Relaxed structures: P63/mmc Hf(10-10) on I4/m Hf5Te4(110)

9 cells of Hf(10-10) on 5 of Hf5Te4(110), with [1-210] along [1-13]; the film is strained by +3.7% and −4.7% in the plane and +0.2% along its normal. The learned potential PET-MAD placed the film on the substrate, for up to three pairs of terminations. DFT then relaxed up to 6 Å on each side of the interface, with the rest of the substrate held and the rest of the film rigid, and the same atoms of each slab alone.

The interface (Hf140Te40), relaxed in r2SCAN+rVV10:
180
Lattice="5.6602 7.5406 0 -13.2071 7.5406 0 0 0 40.32" pbc="T T F"
Te -9.435 5.839 6.872
Te -5.662 5.839 6.872
Te -1.888 5.839 6.872
Te 1.885 5.839 6.872
Te -7.548 13.38 6.872
Hf -11.324 7.97 7.29
Hf -7.551 7.97 7.29
Hf -3.777 7.97 7.29
Hf -0.004 7.97 7.29
Hf 3.77 7.97 7.29
Te -3.774 2.562 7.59
Te -0.001 2.562 7.59
Te -9.434 10.103 7.59
Te -5.661 10.103 7.59
Te -1.887 10.103 7.59
Hf -7.547 5.094 8.974
Hf -3.773 5.094 8.974
Hf 0 5.094 8.974
Hf 3.773 5.094 8.974
Hf -5.66 12.634 8.974
Hf -9.438 7.534 9.483
Hf -5.664 7.534 9.483
Hf -1.891 7.534 9.483
Hf 1.883 7.534 9.483
Hf 5.656 7.534 9.483
Hf -1.887 2.426 9.842
Hf -11.32 9.966 9.842
Hf -7.547 9.966 9.842
Hf -3.773 9.966 9.842
Hf 0 9.966 9.842
Te -5.66 5.004 11.194
Te -1.887 5.004 11.194
Te 1.887 5.004 11.194
Te -7.547 12.544 11.194
Te -3.773 12.544 11.194
Hf -11.32 7.104 11.861
Hf -7.547 7.104 11.861
Hf -3.773 7.104 11.861
Hf 0 7.104 11.861
Hf 3.773 7.104 11.861
Te 0 1.761 11.969
Te -9.434 9.302 11.969
Te -5.66 9.302 11.969
Te -1.887 9.302 11.969
Te 1.887 9.302 11.969
Te -7.547 5.779 14.437
Te -3.773 5.779 14.437
Te 0 5.779 14.437
Te 3.773 5.779 14.437
Te -5.66 13.32 14.437
Hf 0 0.436 14.546
Hf -9.434 7.977 14.546
Hf -5.66 7.977 14.546
Hf -1.887 7.977 14.546
Hf 1.887 7.977 14.546
Te 1.889 2.565 15.037
Te -1.858 2.586 15.169
Te -7.545 10.056 15.225
Te -3.772 10.061 15.208
Te -0.032 10.102 15.204
Hf 1.937 5.092 16.47
Hf -7.566 12.621 16.525
Hf -1.896 5.17 16.607
Hf -3.793 12.605 16.596
Hf -5.642 5.13 16.652
Hf 3.854 7.588 16.939
Hf -11.409 7.531 16.955
Hf -7.574 7.487 16.979
Hf -3.789 7.535 17.004
Hf 0.091 7.602 16.955
Hf 0.147 2.517 17.31
Hf -3.743 2.617 17.316
Hf -9.6 10.011 17.301
Hf -5.642 9.901 17.41
Hf -1.911 9.944 17.44
Te 0.167 5.03 18.708
Te 3.73 5.038 18.728
Te -5.757 12.435 18.774
Te -7.589 4.897 18.889
Te -3.731 5.21 18.958
Hf -9.542 6.965 19.248
Te -1.79 1.989 19.3
Hf 1.959 7.293 19.287
Te -7.772 9.292 19.339
Hf -1.509 7.172 19.385
Te 0.209 9.512 19.517
Te -3.799 9.135 19.592
Te -11.297 9.281 19.562
Hf -7.607 14.599 19.623
Hf -5.993 7.106 19.727
Hf 0.253 3.51 21.4
Hf -5.266 4.3 21.493
Hf -3.493 6.874 21.649
Hf -1.711 9.511 21.646
Hf 2.376 5.885 21.722
Hf -5.307 12.879 21.662
Hf -8.837 7.868 21.822
Hf -7.277 10.624 21.769
Hf 3.932 8.504 21.874
Hf -8.098 4.921 22.266
Hf -11.826 8.183 22.35
Hf 1.11 8.827 22.392
Hf -0.673 6.402 22.499
Hf -2.497 3.891 22.618
Hf -4.482 9.851 22.553
Hf -8.073 13.363 22.64
Hf -6.156 7.199 22.723
Hf -10.067 10.65 22.652
Hf -0.603 10.736 24.228
Hf -0.512 2.272 24.304
Hf 1.231 4.769 24.302
Hf -9.974 6.513 24.322
Hf -2.531 8.169 24.291
Hf -4.325 5.571 24.362
Hf 3.095 7.298 24.413
Hf -8.072 9.067 24.404
Hf -6.249 11.608 24.412
Hf -3.424 2.66 25.243
Hf -3.4 11.095 25.215
Hf -1.558 5.201 25.3
Hf -7.183 6.069 25.317
Hf 0.283 7.74 25.271
Hf -5.282 8.603 25.337
Hf -10.93 9.432 25.31
Hf -9.097 11.968 25.291
Hf -7.188 14.489 25.302
Hf -1.53 1.05 27.109
Hf 0.357 3.564 27.109
Hf -5.303 4.402 27.109
Hf 2.244 6.078 27.109
Hf -3.417 6.915 27.109
Hf -9.077 7.753 27.109
Hf -1.53 9.429 27.109
Hf -7.19 10.267 27.109
Hf -5.303 12.78 27.109
Hf -2.474 3.982 28.056
Hf -8.135 4.82 28.056
Hf -0.588 6.496 28.056
Hf -6.248 7.334 28.056
Hf -11.908 8.172 28.056
Hf 1.299 9.01 28.056
Hf -4.361 9.847 28.056
Hf -10.021 10.685 28.056
Hf -8.134 13.199 28.056
Hf -0.587 2.307 29.857
Hf 1.299 4.82 29.857
Hf -4.361 5.658 29.857
Hf -10.021 6.496 29.857
Hf 3.186 7.334 29.857
Hf -2.474 8.172 29.857
Hf -8.134 9.01 29.857
Hf -0.587 10.685 29.857
Hf -6.247 11.523 29.857
Hf -3.419 2.727 30.838
Hf -1.532 5.24 30.838
Hf -7.192 6.078 30.838
Hf 0.355 7.754 30.838
Hf -5.306 8.592 30.838
Hf -10.966 9.43 30.838
Hf -3.419 11.105 30.838
Hf -9.079 11.943 30.838
Hf -7.192 14.457 30.838
Hf -1.538 1.044 32.586
Hf 0.349 3.557 32.586
Hf -5.311 4.395 32.586
Hf 2.236 6.071 32.586
Hf -3.424 6.908 32.586
Hf -9.085 7.746 32.586
Hf -1.538 9.422 32.586
Hf -7.198 10.26 32.586
Hf -5.311 12.773 32.586
Hf -2.483 3.98 33.505
Hf -8.143 4.818 33.505
Hf -0.596 6.493 33.505
Hf -6.257 7.331 33.505
Hf -11.917 8.169 33.505
Hf 1.29 9.007 33.505
Hf -4.37 9.845 33.505
Hf -10.03 10.683 33.505
Hf -8.143 13.196 33.505

The strained slab of P63/mmc Hf(10-10) alone (Hf90), relaxed in r2SCAN+rVV10:
90
Lattice="5.6602 7.5406 0 -13.2071 7.5406 0 0 0 25.6" pbc="T T F"
Hf -1.52 1.036 6.902
Hf 0.369 3.546 6.902
Hf -5.29 4.378 6.902
Hf 2.258 6.048 6.902
Hf -3.405 6.894 6.902
Hf -9.065 7.734 6.903
Hf -1.518 9.412 6.902
Hf -7.179 10.251 6.902
Hf -5.289 12.751 6.902
Hf -2.46 3.959 7.797
Hf -8.12 4.797 7.797
Hf -0.573 6.473 7.795
Hf -6.234 7.31 7.795
Hf -11.895 8.147 7.795
Hf 1.313 8.985 7.796
Hf -4.347 9.822 7.796
Hf -10.008 10.66 7.797
Hf -8.12 13.176 7.796
Hf -0.572 2.284 9.54
Hf 1.314 4.798 9.54
Hf -4.346 5.636 9.54
Hf -10.006 6.473 9.539
Hf 3.201 7.311 9.539
Hf -2.459 8.149 9.541
Hf -8.119 8.987 9.54
Hf -0.572 10.663 9.541
Hf -6.233 11.5 9.541
Hf -3.402 2.702 10.515
Hf -1.516 5.216 10.515
Hf -7.176 6.053 10.516
Hf 0.372 7.729 10.516
Hf -5.289 8.567 10.516
Hf -10.949 9.405 10.515
Hf -3.402 11.08 10.515
Hf -9.063 11.918 10.515
Hf -7.176 14.432 10.516
Hf -1.515 1.027 12.333
Hf 0.372 3.541 12.333
Hf -5.288 4.378 12.333
Hf 2.259 6.054 12.333
Hf -3.402 6.892 12.333
Hf -9.062 7.73 12.333
Hf -1.515 9.406 12.333
Hf -7.175 10.243 12.333
Hf -5.288 12.757 12.333
Hf -2.46 3.959 13.281
Hf -8.12 4.797 13.281
Hf -0.573 6.473 13.281
Hf -6.233 7.311 13.281
Hf -11.893 8.148 13.281
Hf 1.314 8.986 13.281
Hf -4.346 9.824 13.281
Hf -10.007 10.662 13.281
Hf -8.12 13.175 13.281
Hf -0.572 2.283 15.081
Hf 1.314 4.797 15.081
Hf -4.346 5.635 15.081
Hf -10.006 6.473 15.081
Hf 3.201 7.311 15.081
Hf -2.459 8.148 15.081
Hf -8.119 8.986 15.081
Hf -0.572 10.662 15.081
Hf -6.233 11.5 15.081
Hf -3.404 2.703 16.063
Hf -1.517 5.217 16.063
Hf -7.178 6.055 16.063
Hf 0.369 7.731 16.063
Hf -5.291 8.568 16.063
Hf -10.951 9.406 16.063
Hf -3.404 11.082 16.063
Hf -9.064 11.92 16.063
Hf -7.178 14.433 16.063
Hf -1.523 1.02 17.81
Hf 0.364 3.534 17.81
Hf -5.296 4.372 17.81
Hf 2.251 6.047 17.81
Hf -3.41 6.885 17.81
Hf -9.07 7.723 17.81
Hf -1.523 9.399 17.81
Hf -7.183 10.236 17.81
Hf -5.296 12.75 17.81
Hf -2.468 3.957 18.729
Hf -8.129 4.794 18.729
Hf -0.582 6.47 18.729
Hf -6.242 7.308 18.729
Hf -11.902 8.146 18.729
Hf 1.305 8.984 18.729
Hf -4.355 9.821 18.729
Hf -10.015 10.659 18.729
Hf -8.129 13.173 18.729
